Relaxed structures: amorphous Zr58Bi19Ti16Hf7 oxide

A learned potential made each cell by melting and quenching, and DFT then relaxed it at 0 K.

A cell of the glass, with its volume free (Bi6Hf2O65Ti6Zr20), relaxed in r2SCAN+rVV10:
99
Lattice="10.8976 0 0 0 10.8976 0 0 0 10.8976" pbc="T T T"
O 4.786 9.758 0.048
Ti 4.122 0.622 0.203
O 5.636 4.792 0.273
O 4.055 2.643 0.531
O 8.163 8.481 0.644
O 0.47 1.622 0.809
Zr 7.714 4.063 0.825
Bi 1.688 6.289 1.012
Ti 6.516 9.619 1.109
Ti 5.557 6.377 1.2
O 3.647 7.378 1.192
Zr 2.179 2.55 1.405
O 0.111 7.703 1.484
Bi 0.98 9.849 1.477
O 2.872 0.619 1.756
O 8.564 2.356 1.816
Zr 9.066 7.069 1.824
O 5.452 0.368 1.912
O 7.223 6.051 1.858
O 9.49 5.017 1.985
O 5.782 8.308 2.252
O 6.482 3.432 2.447
O 7.703 10.348 2.436
Hf 7.046 1.397 2.859
O 1.019 3.43 2.856
O 4.79 5.747 2.884
O 3.374 2.7 3.218
Zr 3.846 7.828 3.213
Bi 9.773 3.372 3.341
O 2.181 6.781 3.534
O 10.711 10.039 3.513
Zr 3.863 0.609 3.642
O 8.838 7.834 3.622
O 2.851 9.55 3.562
Zr 4.973 3.873 3.679
O 5.512 1.726 4.182
Zr 8.763 9.962 4.182
O 1.925 0.994 4.382
O 8.317 1.031 4.381
Bi 6.864 6.897 4.642
Zr 1.848 3.022 4.787
O 3.263 4.668 4.944
O 0.595 4.752 5.106
O 4.73 7.672 5.077
Zr 1.196 10.07 5.077
O 7.122 9.019 5.358
O 5.88 4.323 5.46
O 8.855 4.301 5.506
Zr 1.878 6.281 5.49
O 4.059 10.521 5.629
O 1.153 8.165 5.772
O 9.981 10.147 5.921
O 0.085 2.538 6.033
O 3.274 2.553 6.196
Zr 5.384 9.157 6.481
Ti 10.346 4.297 6.622
O 7.175 6.4 6.673
Zr 4.248 4.23 6.828
Zr 7.333 3.993 6.942
Bi 9.925 7.857 6.912
O 1.276 0.032 6.964
Zr 10.099 0.941 7.139
O 2.985 5.819 7.193
O 0.391 6.002 7.197
O 8.459 2.314 7.47
Bi 3.818 0.812 7.558
O 5.765 2.635 7.629
O 5.95 10.771 7.556
O 8.891 5.025 7.903
O 5.296 7.937 8.102
O 5.856 4.917 8.335
O 3.212 9.479 8.311
O 8.694 10.817 8.293
O 0.164 3.803 8.45
O 10.744 8.921 8.486
O 8.404 7.92 8.627
O 3.396 3.706 8.661
Zr 7.079 1.115 8.759
Zr 1.827 5.123 8.801
Zr 6.807 6.707 8.758
O 0.144 1.137 8.914
Zr 1.365 10.151 9.07
O 5.123 1.265 9.649
Ti 9.713 5.042 9.557
Hf 5.099 3.368 9.802
O 2.918 6.347 9.913
Zr 3.905 8.217 9.853
Zr 8.959 9.482 9.857
O 0.265 6.028 10.022
O 2.593 0.649 10.089
O 7.073 2.847 10.129
Ti 0.186 2.504 10.169
O 8.2 5.713 10.354
O 7.309 10.641 10.444
O 5.782 7.355 10.483
O 9.574 3.502 10.564
O 1.588 3.69 10.641
O 2.036 8.844 10.563
O 10.606 10.16 10.699

A cell of the glass, with its volume free (Bi6Hf3O65Ti5Zr20), relaxed in r2SCAN+rVV10:
99
Lattice="10.8023 0 0 0 10.8023 0 0 0 10.8023" pbc="T T T"
O 6.962 1.46 0.086
Zr 4.809 1.253 0.353
Zr 1.331 7.666 0.396
O 3.299 8.194 0.437
O 9.084 5.732 0.6
O 0.118 0.712 0.733
O 1.358 3.625 0.817
O 9.209 3.052 0.86
Zr 6.886 9.472 0.942
Ti 1.609 1.735 1.058
Zr 4.25 6.493 1.055
O 5.139 3.057 1.221
O 8.554 10.697 1.235
O 2.27 6.004 1.46
O 1.549 9.454 1.641
O 5.542 8.111 1.709
O 3.183 0.886 1.833
O 8.358 8.247 1.842
Zr 10.232 9.64 1.83
O 0.06 7.489 2.113
Zr 3.554 9.516 2.109
O 5.557 10.733 2.066
Zr 9.13 6.482 2.487
Hf 1.685 4.484 2.741
O 4.938 5.574 2.668
O 1.256 2.299 2.868
O 7.183 2.492 2.943
O 10.485 4.783 2.853
Zr 9.115 3.131 2.99
O 7.754 4.96 2.956
Zr 5.439 3.627 3.149
O 3.524 7.87 3.326
O 3.331 3.536 3.619
O 9.425 1.374 3.824
Bi 6.739 0.586 3.89
O 10.358 9.64 3.858
O 2.823 10.292 3.988
Hf 2.826 1.519 4.114
O 4.984 1.798 4.135
Bi 5.499 7.412 4.056
O 1.961 5.681 4.391
Bi 1.294 7.75 4.43
O 8.4 6.982 4.571
O 5.365 9.543 4.815
Ti 7.688 5.176 4.882
O 8.91 3.872 5.014
O 5.947 4.571 4.96
Hf 10.383 0.368 5.239
O 1.246 1.495 5.48
Ti 3.793 9.883 5.676
Bi 3.479 4.957 5.909
O 3.671 0.83 5.992
O 10.694 6.9 6.013
O 8.398 10.305 5.957
O 4.687 6.792 6.08
O 2.504 8.51 6.097
O 7.395 2.146 6.318
Zr 9.007 8.193 6.271
O 10.637 9.548 6.614
O 0.098 4.097 6.846
O 7.751 5.334 6.783
O 9.841 1.652 6.857
Bi 5.2 2.141 7.111
Zr 8.927 3.61 7.182
O 7.124 8.076 7.247
Ti 8.099 0.742 7.318
O 2.957 2.893 7.507
O 2.43 6.147 7.452
O 4.16 9.541 7.534
Zr 1.005 2.287 7.71
Zr 6.081 6.178 7.73
O 6.358 0.26 7.817
O 4.911 4.541 7.832
Zr 0.388 5.912 7.808
Ti 3.144 7.92 7.802
O 9.738 7.677 8.17
O 1.227 0.425 8.405
Zr 5.905 9.258 8.621
Zr 0.113 9.664 8.633
O 4.76 7.478 8.748
O 8.008 2.555 8.777
O 9.465 5.009 8.767
O 1.769 8.329 8.943
O 9.095 10.767 8.865
O 1.405 4.213 9.023
O 5.106 2.466 9.366
O 10.499 2.476 9.426
Zr 3.36 3.787 9.375
O 7.088 6.044 9.437
Zr 8.8 7.024 9.876
O 0.362 6.292 9.999
O 7.425 8.639 9.982
O 2.896 1.983 10.41
Bi 6.759 3.612 10.375
O 4.376 5.162 10.422
O 5.265 10.148 10.378
Zr 9.008 1.305 10.483
Zr 10.56 4.261 10.461
O 10.386 8.79 10.59

A cell of the glass, with its volume free (Bi8Hf2O66Ti5Zr20), relaxed in r2SCAN+rVV10:
101
Lattice="11.1625 0 0 0 11.1625 0 0 0 11.1625" pbc="T T T"
O 8.708 2.189 0.129
O 3.927 0.763 0.301
Zr 3.081 7.027 0.305
O 4.396 8.606 0.459
Ti 4.757 2.638 0.553
Zr 10.682 5.483 0.586
Ti 7.378 0.641 0.721
O 1.578 8.369 0.741
O 1.605 5.57 1.028
O 6.239 10.356 1.058
O 11.135 0.902 1.241
O 6.252 1.863 1.396
Bi 8.803 8.578 1.35
Zr 0.788 10.106 1.352
Ti 9.881 2.1 1.652
O 10.523 3.775 1.669
Zr 4.234 10.269 1.688
O 6.683 6.324 1.763
O 9.817 6.781 1.845
O 3.938 3.426 1.881
O 8.637 0.323 1.981
O 3.832 6.28 2.096
O 2.35 10.87 2.398
Zr 2.494 4.715 2.673
O 10.563 9.512 2.709
O 1.775 2.775 3.054
O 4.63 0.433 3.155
Zr 5.46 6.915 3.204
O 7.11 8.367 3.234
O 4.079 8.765 3.263
O 9.804 1.944 3.527
Zr 2.803 1.222 3.844
Zr 9.969 11.03 3.843
O 0.819 4.983 3.975
Bi 6.49 1.142 4.123
O 6.017 5.246 4.169
O 0.713 0.685 4.296
Bi 8.731 5.955 4.395
Zr 0.255 2.992 4.506
O 8.13 10.618 4.516
O 3.333 5.139 4.585
O 9.685 4.11 4.919
Ti 7.075 9.123 4.862
O 4.676 2.245 4.957
O 5.565 7.829 5.239
Zr 4.075 9.24 5.193
O 5.749 10.471 5.25
Zr 4.825 4.344 5.495
O 10.225 7.085 5.487
Bi 1.073 6.473 5.561
O 10.514 10.061 5.626
O 3.08 11.05 5.555
O 2.063 2.279 5.681
O 8 7.961 5.921
O 7.424 1.873 6.16
O 7.681 5.088 6.186
O 10.604 2.165 6.283
Bi 0.807 0.405 6.509
O 3.071 8.124 6.547
Zr 8.861 3.257 6.603
Hf 4.003 1.329 6.843
Zr 9.674 8.838 7.038
O 0.407 5.111 7.067
O 5.056 5.657 7.112
O 4.271 3.235 7.305
Zr 6.967 6.663 7.337
O 8.183 10.153 7.509
O 5.345 0.29 7.793
O 0.199 7.737 7.858
Zr 7.294 0.707 7.957
Zr 3.766 7.09 8.125
O 9.192 4.377 8.248
O 8.765 7.209 8.188
O 2.691 0.897 8.295
O 5.596 7.979 8.25
Bi 1.502 3.685 8.443
O 10.848 10.138 8.447
O 8.966 1.901 8.488
O 2.96 5.237 8.576
Hf 10.379 6.035 8.575
O 6.505 2.72 8.715
Zr 4.946 4.231 9.006
O 6.829 5.322 8.958
O 2.551 7.889 9.529
Zr 8.056 3.49 9.738
Zr 0.655 8.721 9.718
O 0.18 4.674 9.827
Bi 10.277 0.554 9.941
O 7.506 0.091 10.049
Ti 2.52 1.033 10.109
O 0.97 1.965 10.055
O 3.694 2.9 10.098
Bi 5.935 9.426 10.062
O 4.655 6.166 10.259
O 10.759 7.089 10.308
O 1.61 10.603 10.501
O 7.326 7.973 10.692
O 6.017 3.93 10.939
O 8.658 5.156 10.9
Zr 6.724 6.026 11.017
O 10.378 9.622 11.115

A cell of the glass, with its volume free (Bi6Hf3O67Ti6Zr20), relaxed in r2SCAN+rVV10:
102
Lattice="11.0813 0 0 0 11.0813 0 0 0 11.0813" pbc="T T T"
O 4.227 6.289 0.166
O 6.526 8.19 0.244
O 10.728 3.441 0.298
Bi 8.563 3.843 0.253
O 5.908 4.096 0.697
O 9.086 6.229 0.668
Ti 8.291 8.302 0.741
O 3.064 0.285 0.823
O 0.171 1.042 1.198
O 8.303 10.038 1.208
O 7.378 1.849 1.331
O 0.766 9.279 1.326
O 5.578 10.704 1.64
O 4.247 2.429 1.691
Zr 3.994 4.817 1.689
Ti 1.422 10.863 1.785
O 2.029 4.318 2.041
Zr 0.58 2.99 2.159
Ti 6.175 2.954 2.308
Zr 7.494 0.224 2.546
Ti 9.646 5.942 2.481
O 9.209 8.03 2.453
Bi 4.855 8.204 2.459
O 9.988 4.156 2.58
Zr 4.077 0.726 2.826
O 0.218 6.592 2.756
O 2.051 1.507 2.868
O 3.595 6.514 2.851
O 3.094 9.939 2.971
O 7.464 3.933 3.123
O 6.688 7.178 3.088
Hf 0.021 8.661 3.09
O 5.059 4.304 3.317
O 5.912 1.428 3.486
O 0.519 10.621 3.502
O 8.817 1.019 3.827
O 8.734 6.065 4.069
Bi 1.756 5.804 4.183
Ti 8.174 7.979 4.161
O 7.566 9.779 4.157
O 0.438 2.947 4.287
Zr 6.479 5.418 4.4
O 1.495 8.09 4.352
Bi 9.001 3.236 4.728
O 4.905 8.725 4.657
Hf 1.23 1.111 4.763
O 3.367 0.577 4.904
O 9.906 8.625 4.862
Zr 3.004 9.427 4.999
Zr 8.824 10.959 5.594
O 4.963 5.897 5.656
O 7.292 7.386 5.71
O 7.347 4.372 5.828
O 10.631 0.855 5.854
O 0.344 6.121 5.962
O 1.431 10.237 6.023
O 2.431 4.638 6.192
O 8.248 1.626 6.51
O 2.563 7.82 6.543
Zr 0.247 8.042 6.494
Zr 6.022 8.822 6.511
O 1.795 1.951 6.622
O 9.812 4.044 6.783
O 4.242 10.04 6.804
O 7.4 10.193 6.915
Zr 3.644 6.018 7.036
Bi 3.778 1.167 7.072
Zr 0.713 3.918 7.075
O 9.928 9.873 7.077
Bi 7.914 6.066 7.645
Zr 0.455 0.115 7.656
O 4.887 7.693 7.744
Zr 8.664 2.822 8.046
O 9.886 7.279 7.962
O 10.898 2.202 8.269
O 0.974 8.957 8.265
Zr 2.977 9.061 8.274
O 2.48 0.051 8.386
O 7.206 8.088 8.427
O 6.782 3.223 8.63
O 3.921 4.68 8.556
O 0.916 5.071 8.7
Zr 8.675 9.563 8.698
O 3.069 7.15 9.151
O 9.114 4.87 9.344
O 6.339 5.739 9.413
O 10.36 10.916 9.38
O 7.294 10.683 9.662
Hf 5.395 3.989 9.763
Zr 5.313 7.416 9.84
O 4.51 9.458 9.809
Zr 10.314 6.464 9.87
O 4.815 1.594 10.016
O 8.859 2.144 9.97
Zr 2.375 5.533 10.081
O 1.747 2.017 10.203
Zr 10.802 1.615 10.311
O 9.308 8.328 10.304
Zr 5.663 10.849 10.658
O 3.427 3.882 10.878
O 0.861 6.444 10.943
Ti 3.293 1.941 11.038

A cell of the glass, with its volume free (Bi6Hf2O65Ti6Zr20), relaxed in r2SCAN+rVV10:
99
Lattice="10.8903 0 0 0 10.8903 0 0 0 10.8903" pbc="T T T"
Ti 10.795 4.018 0.017
Zr 2.119 9.5 0.156
O 2.389 0.544 0.76
O 5.389 4.439 0.805
Zr 5.997 9.693 0.767
Zr 9.352 9.597 0.892
Zr 0.446 1.321 1.047
O 7.368 2.56 1.046
O 9.491 4.932 1.172
O 2.461 7.917 1.522
O 0.486 9.566 1.507
O 5.309 0.411 1.573
O 7.252 6.188 1.647
O 9.558 7.539 1.567
O 0.382 3.274 1.777
O 9.491 0.595 1.958
O 3.511 2.83 1.991
O 5.236 8.258 2.052
O 7.7 9.264 2.172
Zr 3.589 0.86 2.467
Ti 8.111 1.736 2.465
Ti 5.821 5.266 2.524
Zr 0.598 7.756 2.67
O 4.013 5.894 2.849
O 0.747 5.738 2.871
Ti 3.754 7.883 2.919
O 1.398 1.151 3.01
Zr 10.046 4.495 3.066
Hf 7.99 7.457 3.111
O 6.381 3.788 3.405
O 3.378 9.871 3.357
Bi 2.549 4.334 3.472
O 9.103 2.752 3.559
O 7.02 0.994 3.709
O 6.341 6.482 3.992
O 10.157 8.465 4.039
O 9.152 6.023 4.058
O 1.965 7.689 4.138
O 4.396 1.173 4.4
Bi 0.272 1.173 4.72
O 4.249 8.005 4.841
Zr 5.76 2.557 4.907
O 0.482 3.312 4.908
O 4.17 3.808 4.991
O 7.839 8.173 5.067
Zr 3.928 10.206 5.31
Bi 7.831 10.631 5.3
O 2.197 5.209 5.567
O 5.922 9.789 5.561
O 2.084 0.473 5.773
Zr 9.706 7.406 5.755
Zr 6.022 7.499 5.79
Zr 2.539 7.23 5.999
O 7.001 1.49 6.232
O 0.657 7.948 6.547
O 10.052 5.544 6.564
Zr 0.657 4.234 6.757
O 4.421 6.296 6.771
O 3.205 9.001 6.878
Zr 3.823 4.326 6.955
O 5.481 3.187 7.06
O 6.963 6.181 7.192
O 4.183 0.518 7.381
O 2.316 2.865 7.449
O 8.998 8.514 7.354
Ti 2.194 0.956 7.574
O 0.346 0.699 7.679
O 10.243 3.077 7.811
O 1.789 5.684 7.849
O 5.96 8.41 7.795
Bi 8.436 4.519 7.934
O 8.303 0.167 8.093
Zr 6.252 1.438 8.172
Bi 0.119 9.17 8.356
Zr 4.227 9.576 8.626
Zr 5.674 6.475 8.802
Zr 7.662 9.201 8.858
Zr 9.7 1.441 8.979
O 7.747 2.568 9.038
O 2.312 10.44 8.999
O 4.121 4.983 9.083
O 3.958 7.544 9.22
O 5.937 10.535 9.17
O 9.794 5.267 9.612
Hf 2.421 6.292 9.569
O 5.308 2.364 9.808
O 7.119 5.129 9.773
O 1.308 7.967 9.838
O 9.293 8.297 10
O 6.785 7.699 10.165
O 1.175 2.497 10.316
O 10.543 10.879 10.332
Ti 6.526 3.441 10.637
O 9.739 2.511 10.728
Bi 3.273 3.23 10.739
O 4.115 9.51 10.746
O 7.779 10.285 10.707
O 1.689 4.98 10.871
Zr 8.562 6.445 10.867

A cell of the glass, with its volume free (Bi8Hf2O66Ti5Zr20), relaxed in r2SCAN+rVV10:
101
Lattice="10.9693 0 0 0 10.9693 0 0 0 10.9693" pbc="T T T"
O 3.692 1.505 0.046
Zr 0.808 4.892 0.075
O 3.914 10.056 0.141
Zr 1.989 0.018 0.325
O 8.679 9.347 0.3
Zr 7.347 7.603 0.389
O 10.346 3.487 0.624
O 7.546 5.517 0.69
O 10.733 6.559 0.798
O 6.968 2.261 0.853
O 5.333 7.305 0.928
Ti 1.17 7.672 0.983
O 4.824 4.211 1.166
Zr 3.171 3.12 1.373
O 9.308 1.146 1.68
O 1.497 1.636 1.696
O 6.007 0.156 1.903
O 1.793 4.495 1.93
Ti 9.103 9.362 2.022
O 8.135 7.806 2.261
O 2.273 10.089 2.346
O 10.845 8.913 2.396
Zr 10.615 2.546 2.497
Bi 8.734 5.463 2.623
O 2.113 7.164 2.61
Zr 7.465 1.461 2.729
Bi 4.938 5.946 2.932
O 8.616 3.299 2.964
O 3.612 2.123 3.081
O 8.239 10.456 3.223
Bi 5.042 9.847 3.427
Zr 2.119 0.796 3.573
O 6.848 5.284 3.652
O 0.253 3.932 3.85
Zr 1.311 8.574 3.82
O 0.143 1.216 3.945
O 6.073 2.54 3.878
Zr 1.683 5.364 4.018
O 3.489 4.524 4.224
O 5.319 7.694 4.248
O 0.034 6.963 4.337
O 8.374 1.658 4.815
O 4.224 0.377 4.866
O 1.807 10.15 4.916
Zr 4.392 2.578 5.069
Zr 7.449 3.589 5.142
O 9.023 5.033 5.062
O 6.52 9.958 5.133
O 2.418 7.349 5.174
O 8.421 7.969 5.221
O 2.226 1.965 5.36
Bi 8.76 10.612 5.386
Ti 9.636 6.66 5.515
Bi 0.222 2.67 5.881
O 5.531 4.212 5.893
Zr 6.488 7.766 5.904
O 1.27 4.837 6.023
O 6.145 1.859 6.456
Zr 2.349 0.051 6.711
O 0.336 0.55 6.719
O 7.106 6.066 6.829
Ti 2.931 7.895 6.804
O 3.879 9.526 6.807
Zr 5.534 10.862 6.824
O 4.619 6.863 6.919
O 8.092 3.535 7.11
O 3.858 1.375 7.194
O 10.08 6.809 7.245
O 7.743 0.113 7.364
Ti 5.298 5.244 7.416
O 6.499 8.903 7.541
O 1.46 9.102 7.452
O 1.518 2.755 7.943
Zr 1.785 4.768 7.92
O 3.8 4.223 8.007
O 2.255 6.79 8.113
Zr 7.347 2.007 8.202
Bi 8.443 5.457 8.481
O 9.82 9.67 8.604
Hf 10.957 0.339 8.686
O 9.55 1.698 8.66
O 5.501 0.044 8.825
Bi 0.262 7.863 8.802
O 2.126 0.417 9.018
Zr 3.353 2.265 8.986
Zr 7.75 9.632 9.01
O 0.212 5.169 9.146
O 6.157 5.217 9.109
O 5.537 2.483 9.507
O 8.1 7.533 9.459
O 8.072 3.391 9.771
O 7.649 0.581 10.017
Bi 4.302 8.198 10.248
O 2.37 3.675 10.347
O 6.268 9.241 10.491
O 0.045 0.754 10.66
Zr 9.168 1.911 10.734
Hf 5.642 0.499 10.812
Zr 6.359 3.988 10.821
O 1.24 9.155 10.798
O 2.198 6.616 10.939
